Relaxed structures from a DFT study of B on Si's site at the 90° Shockley partial in Si (Fd-3m)

They can include metastable forms and reference structures, such as a clean host or a free molecule. Learned potentials proposed many of the starting structures, and made any amorphous part.

The defect in the dipole's cell (BSi575, charge +1), relaxed in r2SCAN:
576
Lattice="18.8602 -18.9094 0.0129 21.0645 18.9094 -0.0214 0 0 15.3992" pbc="T T T"
Si 19.639 -16.149 0.019
Si 21.831 -15.349 0.021
Si 15.068 -12.998 0.015
Si 21.737 -12.988 0.015
Si 17.29 -12.204 0.017
Si 23.924 -12.158 0.013
Si 10.549 -9.869 0.018
Si 17.262 -9.836 0.014
Si 23.901 -9.814 0.009
Si 19.489 -9.052 0.011
Si 19.524 -6.688 0.013
Si 8.262 -5.886 0.012
Si 15.071 -5.897 0.008
Si 21.753 -5.901 0.006
Si 28.349 -5.917 0.009
Si 8.186 -3.512 0.001
Si 15.172 -3.529 0.008
Si 21.885 -3.54 0
Si 3.679 -2.76 0.021
Si 17.447 -2.758 0.007
Si 17.743 -0.406 0.017
Si 1.081 0.395 0.029
Si 19.982 0.394 -0.003
Si 20.264 2.746 0.008
Si 34.01 2.702 0.012
Si 7.341 2.792 0.003
Si 13.745 2.897 0.018
Si 29.334 3.419 0.041
Si 22.515 3.537 0.006
Si 36.222 3.546 0.004
Si 15.956 3.605 0.009
Si 29.363 5.819 0.021
Si 16.016 5.942 0.01
Si 22.622 5.898 0.006
Si 31.608 6.639 0
Si 18.228 6.709 0.004
Si 24.867 6.67 0.008
Si 24.897 9.04 0.005
Si 18.248 9.058 0.005
Si 13.845 9.832 0.022
Si 20.458 9.845 0
Si 27.132 9.823 0.016
Si 20.42 12.205 -0.004
Si 27.106 12.201 0.003
Si 16.013 12.945 -0.015
Si 22.633 12.99 -0.004
Si 22.531 15.352 -0.007
Si 30.585 -2.867 0.144
Si 3.346 -0.399 0.082
Si 7.631 0.428 0.074
Si 13.816 12.164 0.051
Si 13.352 0.614 0.266
Si 31.128 -0.622 0.652
Si 11.137 0.617 1.257
Si 33.331 -0.607 1.658
Si 11.723 -3.426 1.81
Si 10.579 2.869 1.761
Si 16.319 -16.147 1.941
Si 18.524 -15.348 1.945
Si 18.42 -12.988 1.939
Si 25.024 -12.957 1.924
Si 13.895 -12.256 1.939
Si 20.629 -12.199 1.938
Si 13.893 -9.863 1.931
Si 20.598 -9.839 1.934
Si 27.186 -9.813 1.907
Si 16.133 -9.063 1.94
Si 29.404 -9.084 1.924
Si 9.433 -9.045 1.944
Si 22.807 -9.041 1.934
Si 29.394 -6.765 1.928
Si 16.17 -6.685 1.943
Si 22.84 -6.688 1.933
Si 9.438 -6.64 1.932
Si 18.417 -5.908 1.938
Si 25.056 -5.907 1.922
Si 11.689 -5.826 1.872
Si 25.15 -3.554 1.927
Si 18.534 -3.542 1.94
Si 33.736 -2.897 1.924
Si 20.79 -2.756 1.923
Si 27.369 -2.795 1.924
Si 14.062 -2.7 1.913
Si 21.055 -0.401 1.915
Si 27.612 -0.437 1.881
Si 23.325 0.382 1.862
Si 37.704 0.4 1.912
Si 23.628 2.733 1.92
Si 4.076 2.76 1.935
Si 16.969 2.755 1.94
Si 32.73 3.382 1.93
Si 19.196 3.542 1.936
Si 25.923 3.474 1.911
Si 6.23 3.608 1.907
Si 12.711 3.739 1.919
Si 32.72 5.798 1.921
Si 19.3 5.9 1.932
Si 25.994 5.854 1.921
Si 12.73 6.049 1.926
Si 14.949 6.742 1.934
Si 21.525 6.691 1.93
Si 8.343 6.772 1.863
Si 28.27 9.023 1.939
Si 14.949 9.07 1.943
Si 21.558 9.054 1.929
Si 17.151 9.849 1.928
Si 23.785 9.837 1.929
Si 17.111 12.195 1.924
Si 23.757 12.206 1.925
Si 19.307 12.988 1.921
Si 25.981 13.003 1.928
Si 19.192 15.341 1.908
Si 21.387 16.139 1.913
Si 21.076 18.501 1.924
Si 31.591 -6.009 2.018
Si 4.831 -3.538 1.951
Si 7.058 -2.709 1.958
Si 14.532 -0.37 2.014
Si 4.479 0.411 2.002
Si 16.751 0.399 1.965
Si 30.382 2.638 2.029
Si 28.254 6.622 1.96
Si 31.56 -3.685 2.083
Si 6.791 -0.342 2.108
Si 29.809 0.331 2.319
Si 11.235 -0.341 3.465
Si 34.246 0.335 3.675
Si 9.471 3.686 3.697
Si 26.091 -9.065 3.84
Si 12.777 -9.033 3.848
Si 12.795 -6.633 3.827
Si 10.661 -2.649 3.756
Si 24.301 -0.406 3.826
Si 36.559 -0.416 3.784
Si 1.1 0.401 3.847
Si 26.52 0.357 3.779
Si 33.982 2.702 3.828
Si 13.682 2.792 3.83
Si 22.531 3.531 3.847
Si 36.207 3.53 3.836
Si 9.449 6.011 3.767
Si 24.884 6.668 3.847
Si 24.916 9.049 3.848
Si 20.411 12.195 3.848
Si 27.149 12.247 3.848
Si 22.621 12.981 3.847
Si 22.508 15.341 3.841
Si 18.099 16.145 3.836
Si 19.644 -16.147 3.87
Si 21.834 -15.345 3.871
Si 15.062 -13.012 3.859
Si 21.732 -12.991 3.864
Si 17.286 -12.215 3.862
Si 23.927 -12.193 3.859
Si 10.549 -9.874 3.864
Si 17.262 -9.848 3.86
Si 23.891 -9.847 3.857
Si 19.488 -9.061 3.859
Si 19.525 -6.698 3.859
Si 26.094 -6.736 3.852
Si 28.31 -6.033 3.853
Si 15.057 -5.871 3.866
Si 21.75 -5.905 3.857
Si 8.324 -5.807 3.866
Si 28.323 -3.727 3.866
Si 34.803 -3.609 3.878
Si 15.138 -3.493 3.873
Si 21.861 -3.547 3.855
Si 8.312 -3.391 3.856
Si 3.651 -2.77 3.865
Si 24.087 -2.761 3.85
Si 17.436 -2.745 3.869
Si 3.332 -0.408 3.871
Si 17.731 -0.394 3.926
Si 13.431 0.431 3.904
Si 20.003 0.39 3.875
Si 20.279 2.745 3.858
Si 26.99 2.687 3.878
Si 7.297 2.893 3.858
Si 15.902 3.554 3.858
Si 29.357 5.815 3.916
Si 15.991 5.908 3.86
Si 22.635 5.897 3.85
Si 31.608 6.631 3.855
Si 18.208 6.688 3.854
Si 11.642 6.779 3.853
Si 18.235 9.041 3.851
Si 11.634 9.099 3.859
Si 13.855 9.819 3.877
Si 20.446 9.835 3.852
Si 27.153 9.853 3.856
Si 13.836 12.141 3.908
Si 16.017 12.957 3.861
Si 30.461 -2.872 4.022
Si 29.325 3.415 3.978
Si 7.703 0.602 4.125
Si 29.906 -0.622 4.529
Si 9.908 0.608 5.126
Si 27.695 -0.624 5.533
Si 10.446 2.853 5.63
Si 11.713 -3.436 5.74
Si 33.409 -0.43 5.711
Si 37.693 0.393 5.704
Si 8.358 6.753 5.717
Si 21.097 18.509 5.744
Si 16.295 -16.156 5.787
Si 18.507 -15.359 5.793
Si 18.41 -12.997 5.791
Si 25.023 -12.942 5.798
Si 13.938 -12.209 5.784
Si 20.621 -12.209 5.79
Si 13.915 -9.832 5.772
Si 20.588 -9.85 5.788
Si 27.193 -9.822 5.764
Si 9.431 -9.051 5.791
Si 22.796 -9.059 5.782
Si 29.399 -9.055 5.796
Si 16.15 -9.049 5.783
Si 16.184 -6.68 5.781
Si 22.822 -6.71 5.786
Si 29.392 -6.734 5.806
Si 9.436 -6.649 5.787
Si 31.601 -5.998 5.841
Si 18.429 -5.906 5.783
Si 25.033 -5.942 5.781
Si 11.683 -5.834 5.765
Si 4.816 -3.554 5.781
Si 25.098 -3.605 5.786
Si 18.548 -3.546 5.787
Si 27.309 -2.904 5.802
Si 20.803 -2.756 5.79
Si 33.693 -2.793 5.784
Si 7.028 -2.71 5.772
Si 14.022 -2.695 5.819
Si 21.075 -0.403 5.796
Si 4.318 0.405 5.824
Si 16.592 0.405 5.847
Si 23.315 0.394 5.78
Si 16.956 2.749 5.786
Si 23.609 2.745 5.785
Si 4.079 2.772 5.785
Si 19.192 3.535 5.777
Si 25.886 3.504 5.792
Si 32.856 3.504 5.787
Si 6.239 3.63 5.802
Si 12.657 3.594 5.759
Si 12.698 5.942 5.771
Si 19.298 5.897 5.778
Si 25.98 5.876 5.786
Si 32.782 5.878 5.776
Si 14.914 6.698 5.786
Si 21.527 6.683 5.774
Si 28.232 6.657 5.812
Si 14.932 9.038 5.802
Si 21.558 9.047 5.774
Si 28.261 9.043 5.789
Si 17.142 9.818 5.778
Si 23.785 9.827 5.773
Si 17.114 12.163 5.775
Si 23.752 12.196 5.769
Si 19.304 12.986 5.772
Si 25.975 12.989 5.771
Si 19.198 15.346 5.769
Si 21.394 16.143 5.769
Si 31.565 -3.676 5.9
Si 6.527 -0.375 5.885
Si 14.268 -0.332 5.948
Si 30.633 2.673 5.889
Si 31.225 0.366 6.177
Si 9.815 -0.374 7.312
Si 10.411 -2.682 7.598
Si 24.47 -0.417 7.648
Si 26.8 0.288 7.573
Si 34.512 0.368 7.601
Si 9.467 3.68 7.59
Si 9.441 6.004 7.646
Si 19.639 -16.149 7.719
Si 21.831 -15.349 7.721
Si 15.069 -12.997 7.715
Si 21.737 -12.988 7.715
Si 17.291 -12.203 7.717
Si 23.924 -12.158 7.714
Si 10.55 -9.868 7.718
Si 17.263 -9.835 7.714
Si 23.902 -9.814 7.711
Si 12.785 -9.054 7.699
Si 19.489 -9.051 7.713
Si 26.109 -9.028 7.689
Si 12.816 -6.669 7.676
Si 19.525 -6.688 7.714
Si 26.135 -6.687 7.711
Si 8.262 -5.886 7.711
Si 15.071 -5.897 7.706
Si 21.754 -5.9 7.712
Si 28.351 -5.92 7.732
Si 34.774 -3.627 7.7
Si 8.186 -3.512 7.7
Si 15.172 -3.529 7.706
Si 21.885 -3.539 7.724
Si 3.679 -2.76 7.721
Si 17.447 -2.758 7.706
Si 24.131 -2.761 7.729
Si 17.743 -0.406 7.716
Si 36.72 -0.41 7.662
Si 1.081 0.395 7.729
Si 19.982 0.394 7.697
Si 20.264 2.746 7.708
Si 27.035 2.661 7.683
Si 34.012 2.703 7.715
Si 7.341 2.792 7.704
Si 13.745 2.897 7.718
Si 22.515 3.537 7.707
Si 36.223 3.546 7.705
Si 15.955 3.605 7.708
Si 29.363 5.82 7.724
Si 16.016 5.942 7.711
Si 22.622 5.898 7.706
Si 31.609 6.639 7.7
Si 18.227 6.709 7.703
Si 24.867 6.67 7.708
Si 11.641 6.764 7.691
Si 24.897 9.04 7.704
Si 11.63 9.092 7.709
Si 18.248 9.058 7.706
Si 13.845 9.832 7.726
Si 20.458 9.846 7.699
Si 27.131 9.823 7.715
Si 20.421 12.205 7.697
Si 27.106 12.201 7.702
Si 16.013 12.946 7.69
Si 22.633 12.99 7.696
Si 22.531 15.352 7.693
Si 18.083 16.132 7.694
Si 28.368 -3.577 7.806
Si 3.346 -0.399 7.782
Si 7.631 0.428 7.774
Si 29.336 3.422 7.751
Si 13.818 12.163 7.76
Si 30.589 -2.863 7.864
Si 13.352 0.614 7.965
Si 31.13 -0.616 8.363
Si 11.137 0.617 8.957
Si 33.333 -0.604 9.361
Si 11.722 -3.426 9.508
Si 10.579 2.868 9.461
Si 16.321 -16.146 9.642
Si 18.525 -15.346 9.645
Si 18.421 -12.987 9.64
Si 25.026 -12.953 9.625
Si 13.894 -12.256 9.638
Si 20.63 -12.197 9.638
Si 13.893 -9.864 9.631
Si 20.6 -9.838 9.636
Si 27.189 -9.807 9.613
Si 16.132 -9.063 9.64
Si 9.433 -9.044 9.644
Si 22.809 -9.037 9.637
Si 29.393 -9.042 9.646
Si 16.168 -6.686 9.643
Si 22.844 -6.686 9.637
Si 9.437 -6.64 9.632
Si 18.415 -5.908 9.638
Si 25.058 -5.901 9.64
Si 11.689 -5.826 9.571
Si 4.833 -3.538 9.65
Si 18.526 -3.542 9.642
Si 33.698 -2.898 9.646
Si 20.778 -2.754 9.633
Si 14.06 -2.701 9.61
Si 27.632 -0.517 9.617
Si 21.054 -0.4 9.616
Si 23.326 0.382 9.567
Si 37.706 0.402 9.615
Si 23.627 2.734 9.621
Si 4.077 2.762 9.635
Si 16.969 2.755 9.639
Si 32.729 3.382 9.632
Si 19.196 3.542 9.634
Si 25.92 3.48 9.618
Si 6.231 3.611 9.607
Si 12.713 3.735 9.622
Si 32.72 5.797 9.621
Si 19.3 5.901 9.631
Si 25.993 5.859 9.622
Si 12.732 6.044 9.633
Si 14.949 6.742 9.635
Si 21.525 6.692 9.629
Si 8.345 6.778 9.565
Si 28.269 9.024 9.639
Si 14.949 9.071 9.647
Si 21.558 9.055 9.628
Si 17.152 9.849 9.629
Si 23.784 9.839 9.627
Si 17.11 12.194 9.628
Si 23.757 12.207 9.624
Si 19.307 12.988 9.622
Si 25.982 13.004 9.628
Si 19.199 15.341 9.615
Si 21.392 16.141 9.616
Si 21.078 18.503 9.626
Si 29.365 -6.713 9.689
Si 31.579 -5.999 9.714
Si 25.212 -3.553 9.659
Si 7.059 -2.709 9.658
Si 14.531 -0.372 9.712
Si 4.479 0.413 9.701
Si 16.75 0.399 9.664
Si 30.384 2.63 9.734
Si 28.253 6.624 9.661
Si 31.509 -3.679 9.832
Si 6.792 -0.341 9.808
Si 27.476 -2.902 9.881
Si 29.808 0.321 10.035
Si 11.235 -0.342 11.164
Si 34.246 0.337 11.375
Si 9.472 3.686 11.397
Si 12.776 -9.034 11.548
Si 26.114 -9.023 11.54
Si 12.794 -6.634 11.526
Si 24.088 -2.772 11.55
Si 10.662 -2.65 11.456
Si 24.307 -0.414 11.524
Si 36.558 -0.415 11.484
Si 1.103 0.404 11.547
Si 26.527 0.354 11.474
Si 33.983 2.703 11.529
Si 13.685 2.786 11.529
Si 22.528 3.533 11.546
Si 36.208 3.531 11.536
Si 22.634 5.9 11.549
Si 9.449 6.011 11.466
Si 24.881 6.675 11.545
Si 24.914 9.054 11.547
Si 20.412 12.195 11.548
Si 27.149 12.248 11.548
Si 22.623 12.981 11.547
Si 22.513 15.341 11.541
Si 18.095 16.146 11.536
Si 19.648 -16.142 11.57
Si 21.839 -15.338 11.571
Si 15.062 -13.011 11.559
Si 21.74 -12.981 11.563
Si 17.286 -12.214 11.562
Si 23.936 -12.176 11.558
Si 10.548 -9.875 11.564
Si 17.262 -9.848 11.56
Si 23.911 -9.824 11.557
Si 19.487 -9.061 11.559
Si 19.523 -6.698 11.558
Si 26.157 -6.686 11.554
Si 15.055 -5.871 11.565
Si 21.746 -5.905 11.556
Si 8.325 -5.807 11.565
Si 28.31 -5.745 11.556
B 28.323 -3.72 11.571
Si 34.798 -3.608 11.578
Si 15.132 -3.493 11.572
Si 21.86 -3.548 11.554
Si 8.312 -3.391 11.556
Si 3.655 -2.769 11.565
Si 17.426 -2.745 11.568
Si 3.334 -0.407 11.571
Si 17.728 -0.394 11.625
Si 13.432 0.427 11.604
Si 19.999 0.392 11.573
Si 20.277 2.746 11.557
Si 26.989 2.684 11.576
Si 7.297 2.894 11.558
Si 15.903 3.554 11.558
Si 29.357 5.814 11.615
Si 15.992 5.907 11.56
Si 31.607 6.63 11.555
Si 18.209 6.687 11.553
Si 11.641 6.784 11.553
Si 18.237 9.04 11.551
Si 11.63 9.105 11.559
Si 13.852 9.826 11.576
Si 20.447 9.835 11.552
Si 27.153 9.855 11.556
Si 13.824 12.15 11.607
Si 16.01 12.958 11.56
Si 30.205 -2.979 11.713
Si 29.323 3.414 11.677
Si 7.703 0.603 11.824
Si 29.891 -0.668 12.222
Si 9.908 0.607 12.825
Si 27.409 -2.993 13.247
Si 27.689 -0.666 13.209
Si 10.447 2.852 13.329
Si 11.712 -3.436 13.441
Si 33.401 -0.433 13.406
Si 37.693 0.394 13.403
Si 8.359 6.758 13.414
Si 21.098 18.51 13.443
Si 16.296 -16.155 13.486
Si 18.508 -15.358 13.492
Si 18.411 -12.996 13.49
Si 25.024 -12.938 13.496
Si 13.936 -12.211 13.484
Si 20.622 -12.207 13.489
Si 13.913 -9.834 13.471
Si 20.589 -9.849 13.486
Si 27.196 -9.817 13.457
Si 9.431 -9.051 13.491
Si 22.798 -9.056 13.478
Si 16.148 -9.05 13.483
Si 29.389 -9.016 13.475
Si 16.181 -6.681 13.48
Si 22.824 -6.709 13.481
Si 29.365 -6.686 13.45
Si 9.436 -6.649 13.487
Si 31.586 -5.989 13.542
Si 18.426 -5.907 13.482
Si 25.032 -5.937 13.463
Si 11.682 -5.834 13.465
Si 31.507 -3.668 13.542
Si 4.817 -3.553 13.482
Si 25.161 -3.605 13.455
Si 18.539 -3.546 13.483
Si 20.79 -2.755 13.48
Si 33.651 -2.797 13.459
Si 7.03 -2.71 13.472
Si 14.021 -2.696 13.52
Si 21.072 -0.402 13.492
Si 4.319 0.407 13.524
Si 16.591 0.405 13.547
Si 23.311 0.395 13.469
Si 16.956 2.749 13.486
Si 23.606 2.747 13.481
Si 4.08 2.774 13.484
Si 19.191 3.535 13.477
Si 25.88 3.516 13.479
Si 32.852 3.499 13.485
Si 6.24 3.633 13.501
Si 12.659 3.589 13.456
Si 12.7 5.936 13.463
Si 19.298 5.897 13.478
Si 25.978 5.884 13.481
Si 32.78 5.874 13.475
Si 14.915 6.699 13.484
Si 21.527 6.683 13.474
Si 28.232 6.658 13.51
Si 14.932 9.04 13.497
Si 21.558 9.047 13.475
Si 28.261 9.045 13.488
Si 17.143 9.817 13.476
Si 23.785 9.828 13.473
Si 17.114 12.161 13.47
Si 23.753 12.196 13.469
Si 19.303 12.986 13.47
Si 25.975 12.989 13.471
Si 19.202 15.346 13.463
Si 21.398 16.144 13.467
Si 6.528 -0.375 13.585
Si 14.268 -0.334 13.649
Si 30.63 2.659 13.581
Si 31.211 0.345 13.858
Si 9.815 -0.374 15.012
Si 26.784 0.3 15.223
Si 10.411 -2.682 15.299
Si 24.463 -0.416 15.339
Si 34.507 0.367 15.295
Si 9.467 3.68 15.288
Si 9.441 6.004 15.341
Si 12.785 -9.055 15.398
Si 26.109 -9.028 15.383
Si 12.815 -6.669 15.377
Si 26.134 -6.687 15.393
Si 28.365 -3.573 15.352
Si 34.769 -3.629 15.365
Si 24.131 -2.761 15.376
Si 36.716 -0.411 15.359
Si 27.03 2.668 15.36
Si 11.641 6.763 15.376
Si 11.63 9.09 15.375
Si 18.079 16.131 15.379
